Relaxed structures: Pbca PdSe2(001) on Fm-3m LiBr(100)

4 cells of PdSe2(001) on 9 of LiBr(100), with [010] along [011]; the film is strained by −0.1% and −2.2% in the plane and +2.4% along its normal. The learned potential PET-MAD placed the film on the substrate, for up to three pairs of terminations. DFT then relaxed up to 6 Å on each side of the interface, with the rest of the substrate held and the rest of the film rigid, and the same atoms of each slab alone.

The interface (63 Br, 63 Li, 48 Pd and 96 Se atoms), relaxed in r2SCAN+rVV10:
270
Lattice="11.5434 0 0 0 11.5434 0 0 0 53.76" pbc="T T F"
Br 1.925 1.92 6.559
Br 5.773 1.92 6.559
Br 9.621 1.92 6.559
Br 1.925 5.768 6.559
Br 5.773 5.768 6.559
Br 9.621 5.768 6.559
Br 1.925 9.615 6.559
Br 5.773 9.615 6.559
Br 9.621 9.615 6.559
Li 0.002 0.001 6.793
Li 3.85 0.001 6.793
Li 7.697 0.001 6.793
Li 0.002 3.849 6.793
Li 3.85 3.849 6.793
Li 7.697 3.849 6.793
Li 0.002 7.697 6.793
Li 3.85 7.697 6.793
Li 7.697 7.697 6.793
Li 1.936 1.931 9.272
Li 5.784 1.931 9.272
Li 9.631 1.931 9.272
Li 1.936 5.779 9.272
Li 5.784 5.779 9.272
Li 9.631 5.779 9.272
Li 1.936 9.627 9.272
Li 5.784 9.627 9.272
Li 9.631 9.627 9.272
Br 0.002 3.845 9.356
Br 3.849 3.845 9.356
Br 7.697 3.845 9.356
Br 0.002 7.692 9.356
Br 3.849 7.692 9.356
Br 7.697 7.692 9.356
Br 0.002 11.54 9.356
Br 3.849 11.54 9.356
Br 7.697 11.54 9.356
Li 0 0 12.039
Li 3.848 0 12.039
Li 7.696 0 12.039
Br 1.924 1.924 12.039
Br 5.772 1.924 12.039
Br 9.62 1.924 12.039
Li 0 3.848 12.039
Li 3.848 3.848 12.039
Li 7.696 3.848 12.039
Br 1.924 5.772 12.039
Br 5.772 5.772 12.039
Br 9.62 5.772 12.039
Li 0 7.696 12.039
Li 3.848 7.696 12.039
Li 7.696 7.696 12.039
Br 1.924 9.62 12.039
Br 5.772 9.62 12.039
Br 9.62 9.62 12.039
Br 0 0 14.76
Br 3.848 0 14.76
Br 7.696 0 14.76
Li 1.924 1.924 14.76
Li 5.772 1.924 14.76
Li 9.62 1.924 14.76
Br 0 3.848 14.76
Br 3.848 3.848 14.76
Br 7.696 3.848 14.76
Li 1.924 5.772 14.76
Li 5.772 5.772 14.76
Li 9.62 5.772 14.76
Br 0 7.696 14.76
Br 3.848 7.696 14.76
Br 7.696 7.696 14.76
Li 1.924 9.62 14.76
Li 5.772 9.62 14.76
Li 9.62 9.62 14.76
Li 0 0 17.48
Li 3.848 0 17.48
Li 7.696 0 17.48
Br 1.924 1.924 17.48
Br 5.772 1.924 17.48
Br 9.62 1.924 17.48
Li 0 3.848 17.48
Li 3.848 3.848 17.48
Li 7.696 3.848 17.48
Br 1.924 5.772 17.48
Br 5.772 5.772 17.48
Br 9.62 5.772 17.48
Li 0 7.696 17.48
Li 3.848 7.696 17.48
Li 7.696 7.696 17.48
Br 1.924 9.62 17.48
Br 5.772 9.62 17.48
Br 9.62 9.62 17.48
Br 7.699 0.02 20.154
Br 11.54 0.003 20.157
Li 1.929 1.935 20.207
Li 5.762 1.933 20.226
Li 9.627 1.929 20.248
Br 3.856 3.872 20.175
Br 7.702 3.852 20.19
Br 11.53 3.863 20.188
Br 0.016 7.688 20.175
Br 3.84 7.693 20.188
Br 7.69 7.678 20.17
Li 1.922 9.632 20.241
Li 5.79 9.618 20.222
Li 9.603 9.615 20.196
Br 3.853 11.535 20.152
Li 1.924 5.765 20.267
Li 5.775 5.781 20.263
Li 9.616 5.786 20.255
Li 3.847 0.006 22.749
Li 7.69 0.021 22.754
Li 11.541 0.007 22.754
Br 1.935 1.936 22.824
Li 3.861 3.881 22.806
Li 7.696 3.884 22.778
Li 11.526 3.877 22.808
Li 3.846 7.682 22.774
Li 7.692 7.684 22.838
Li 11.54 7.681 22.767
Br 9.598 9.612 22.819
Br 5.752 1.921 22.901
Br 5.803 9.629 22.881
Br 9.625 1.909 22.988
Br 1.922 5.765 23.02
Br 5.774 5.782 23
Br 9.612 5.799 22.988
Br 1.92 9.652 22.957
Se 7.296 8.028 25.946
Se 7.299 2.154 26.079
Se 4.363 3.746 26.083
Se 10.241 3.758 26.092
Se 4.358 9.623 26.145
Se 10.247 9.645 26.145
Se 1.543 8.017 26.174
Se 1.53 2.165 26.27
Pd 7.995 4.418 26.735
Pd 5.098 7.364 26.763
Pd 7.994 10.212 26.843
Pd 5.101 1.566 26.93
Pd 2.205 4.427 26.936
Pd 10.868 7.369 26.855
Pd 10.865 1.575 27.031
Pd 2.204 10.209 27.066
Se 5.786 5.102 27.43
Se 8.617 6.697 27.427
Se 8.616 0.918 27.631
Se 11.513 5.116 27.587
Se 2.918 6.683 27.585
Se 5.785 10.844 27.601
Se 2.91 0.919 27.747
Se 11.51 10.856 27.761
Se 5.723 2.213 30.016
Se 11.493 2.215 30.022
Se 2.838 3.816 30.016
Se 8.605 3.818 30.007
Se 5.723 7.975 30.009
Se 11.492 7.975 30.017
Se 2.838 9.577 30.018
Se 8.605 9.578 30.014
Pd 2.165 1.571 30.76
Pd 7.937 1.571 30.76
Pd 5.05 4.454 30.76
Pd 10.822 4.454 30.76
Pd 2.165 7.343 30.76
Pd 7.937 7.343 30.76
Pd 5.05 10.225 30.76
Pd 10.822 10.225 30.76
Se 4.392 0.924 31.511
Se 10.163 0.924 31.511
Se 1.501 5.085 31.512
Se 7.272 5.085 31.512
Se 4.392 6.695 31.511
Se 10.163 6.695 31.511
Se 1.501 10.856 31.512
Se 7.272 10.856 31.512
Se 1.494 2.204 33.966
Se 7.266 2.204 33.966
Se 4.384 3.815 33.971
Se 10.155 3.815 33.971
Se 1.494 7.976 33.966
Se 7.266 7.976 33.966
Se 4.384 9.586 33.971
Se 10.155 9.586 33.971
Pd 5.047 1.573 34.722
Pd 10.818 1.573 34.722
Pd 2.158 4.46 34.723
Pd 7.93 4.46 34.723
Pd 5.047 7.345 34.722
Pd 10.818 7.345 34.722
Pd 2.158 10.231 34.723
Pd 7.93 10.231 34.723
Se 2.824 0.944 35.477
Se 8.596 0.944 35.477
Se 5.703 5.104 35.474
Se 11.475 5.104 35.474
Se 2.824 6.716 35.477
Se 8.596 6.716 35.477
Se 5.703 10.876 35.474
Se 11.475 10.876 35.474
Se 5.71 2.213 37.936
Se 11.482 2.213 37.936
Se 2.831 3.825 37.929
Se 8.602 3.825 37.929
Se 5.71 7.985 37.936
Se 11.482 7.985 37.936
Se 2.831 9.597 37.929
Se 8.602 9.597 37.929
Pd 2.165 1.571 38.688
Pd 7.937 1.571 38.688
Pd 5.05 4.454 38.688
Pd 10.822 4.454 38.688
Pd 2.165 7.343 38.688
Pd 7.937 7.343 38.688
Pd 5.05 10.225 38.688
Pd 10.822 10.225 38.688
Se 4.392 0.924 39.438
Se 10.163 0.924 39.438
Se 1.501 5.085 39.439
Se 7.272 5.085 39.439
Se 4.392 6.695 39.438
Se 10.163 6.695 39.438
Se 1.501 10.856 39.439
Se 7.272 10.856 39.439
Se 1.494 2.204 41.893
Se 7.266 2.204 41.893
Se 4.384 3.815 41.898
Se 10.155 3.815 41.898
Se 1.494 7.976 41.893
Se 7.266 7.976 41.893
Se 4.384 9.586 41.898
Se 10.155 9.586 41.898
Pd 5.047 1.573 42.649
Pd 10.818 1.573 42.649
Pd 2.158 4.46 42.65
Pd 7.93 4.46 42.65
Pd 5.047 7.345 42.649
Pd 10.818 7.345 42.649
Pd 2.158 10.231 42.65
Pd 7.93 10.231 42.65
Se 2.821 0.933 43.384
Se 8.592 0.933 43.384
Se 5.707 5.098 43.384
Se 11.478 5.098 43.384
Se 2.821 6.704 43.384
Se 8.592 6.704 43.384
Se 5.707 10.87 43.384
Se 11.478 10.87 43.384
Se 5.765 2.206 45.761
Se 11.537 2.206 45.761
Se 2.879 3.813 45.761
Se 8.651 3.813 45.761
Se 5.765 7.978 45.761
Se 11.537 7.978 45.761
Se 2.879 9.585 45.761
Se 8.651 9.585 45.761
Pd 2.229 1.542 46.449
Pd 8.001 1.542 46.449
Pd 5.114 4.476 46.447
Pd 10.886 4.476 46.447
Pd 2.229 7.314 46.449
Pd 8.001 7.314 46.449
Pd 5.114 10.248 46.447
Pd 10.886 10.248 46.447
Se 4.439 0.936 47.254
Se 10.211 0.936 47.254
Se 1.552 5.083 47.251
Se 7.324 5.083 47.251
Se 4.439 6.707 47.254
Se 10.211 6.707 47.254
Se 1.552 10.854 47.251
Se 7.324 10.854 47.251

The strained slab of Pbca PdSe2(001) alone (48 Pd and 96 Se atoms), relaxed in r2SCAN+rVV10:
144
Lattice="11.5434 0 0 0 11.5434 0 0 0 34.56" pbc="T T F"
Se 1.539 2.208 6.706
Se 7.311 2.208 6.706
Se 4.425 3.806 6.706
Se 10.197 3.806 6.706
Se 1.539 7.98 6.706
Se 7.311 7.98 6.706
Se 4.425 9.578 6.706
Se 10.197 9.578 6.705
Pd 5.111 1.586 7.508
Pd 10.883 1.586 7.508
Pd 2.225 4.428 7.507
Pd 7.997 4.428 7.507
Pd 5.111 7.358 7.507
Pd 10.883 7.358 7.507
Pd 2.226 10.2 7.507
Pd 7.997 10.2 7.507
Se 2.884 0.923 8.194
Se 8.655 0.923 8.194
Se 5.77 5.091 8.193
Se 11.541 5.091 8.193
Se 2.884 6.695 8.194
Se 8.655 6.695 8.194
Se 5.77 10.862 8.193
Se 11.541 10.862 8.193
Se 5.719 2.21 10.596
Se 11.491 2.21 10.596
Se 2.833 3.811 10.594
Se 8.605 3.811 10.594
Se 5.719 7.982 10.596
Se 11.491 7.982 10.596
Se 2.833 9.583 10.594
Se 8.605 9.583 10.594
Pd 2.162 1.572 11.337
Pd 7.933 1.572 11.337
Pd 5.047 4.454 11.337
Pd 10.818 4.454 11.337
Pd 2.162 7.344 11.337
Pd 7.933 7.344 11.337
Pd 5.047 10.226 11.337
Pd 10.818 10.226 11.337
Se 4.388 0.924 12.088
Se 10.16 0.924 12.088
Se 1.497 5.085 12.089
Se 7.269 5.085 12.089
Se 4.388 6.696 12.088
Se 10.16 6.696 12.088
Se 1.497 10.857 12.089
Se 7.269 10.857 12.089
Se 1.491 2.205 14.543
Se 7.263 2.205 14.543
Se 4.38 3.815 14.547
Se 10.152 3.815 14.547
Se 1.491 7.977 14.543
Se 7.263 7.977 14.543
Se 4.38 9.587 14.547
Se 10.152 9.587 14.547
Pd 5.043 1.573 15.298
Pd 10.815 1.573 15.298
Pd 2.155 4.46 15.299
Pd 7.926 4.46 15.299
Pd 5.043 7.345 15.298
Pd 10.815 7.345 15.298
Pd 2.155 10.232 15.299
Pd 7.926 10.232 15.299
Se 2.821 0.945 16.054
Se 8.593 0.945 16.054
Se 5.7 5.105 16.051
Se 11.471 5.105 16.051
Se 2.821 6.716 16.054
Se 8.593 6.716 16.054
Se 5.7 10.877 16.051
Se 11.471 10.877 16.051
Se 5.707 2.214 18.512
Se 11.478 2.214 18.512
Se 2.827 3.826 18.506
Se 8.599 3.826 18.506
Se 5.707 7.986 18.512
Se 11.478 7.986 18.512
Se 2.827 9.598 18.506
Se 8.599 9.598 18.506
Pd 2.162 1.572 19.264
Pd 7.933 1.572 19.264
Pd 5.047 4.454 19.264
Pd 10.818 4.454 19.264
Pd 2.162 7.344 19.264
Pd 7.933 7.344 19.264
Pd 5.047 10.226 19.264
Pd 10.818 10.226 19.264
Se 4.388 0.924 20.015
Se 10.16 0.924 20.015
Se 1.497 5.085 20.016
Se 7.269 5.085 20.016
Se 4.388 6.696 20.015
Se 10.16 6.696 20.015
Se 1.497 10.857 20.016
Se 7.269 10.857 20.016
Se 1.491 2.205 22.47
Se 7.263 2.205 22.47
Se 4.38 3.815 22.475
Se 10.152 3.815 22.475
Se 1.491 7.977 22.47
Se 7.263 7.977 22.47
Se 4.38 9.587 22.475
Se 10.152 9.587 22.475
Pd 5.043 1.573 23.226
Pd 10.815 1.573 23.226
Pd 2.155 4.46 23.227
Pd 7.926 4.46 23.227
Pd 5.043 7.345 23.226
Pd 10.815 7.345 23.226
Pd 2.155 10.232 23.227
Pd 7.926 10.232 23.227
Se 2.817 0.933 23.961
Se 8.589 0.933 23.961
Se 5.703 5.099 23.961
Se 11.475 5.099 23.961
Se 2.817 6.705 23.961
Se 8.589 6.705 23.961
Se 5.703 10.871 23.961
Se 11.475 10.871 23.961
Se 5.762 2.207 26.338
Se 11.533 2.207 26.338
Se 2.876 3.814 26.338
Se 8.648 3.814 26.338
Se 5.762 7.978 26.338
Se 11.533 7.978 26.338
Se 2.876 9.586 26.338
Se 8.648 9.586 26.338
Pd 2.226 1.542 27.026
Pd 7.998 1.542 27.026
Pd 5.111 4.477 27.023
Pd 10.882 4.477 27.023
Pd 2.226 7.314 27.026
Pd 7.998 7.314 27.026
Pd 5.111 10.248 27.023
Pd 10.882 10.248 27.023
Se 4.436 0.936 27.831
Se 10.208 0.936 27.831
Se 1.549 5.083 27.828
Se 7.321 5.083 27.828
Se 4.436 6.708 27.831
Se 10.208 6.708 27.831
Se 1.549 10.855 27.828
Se 7.321 10.855 27.828
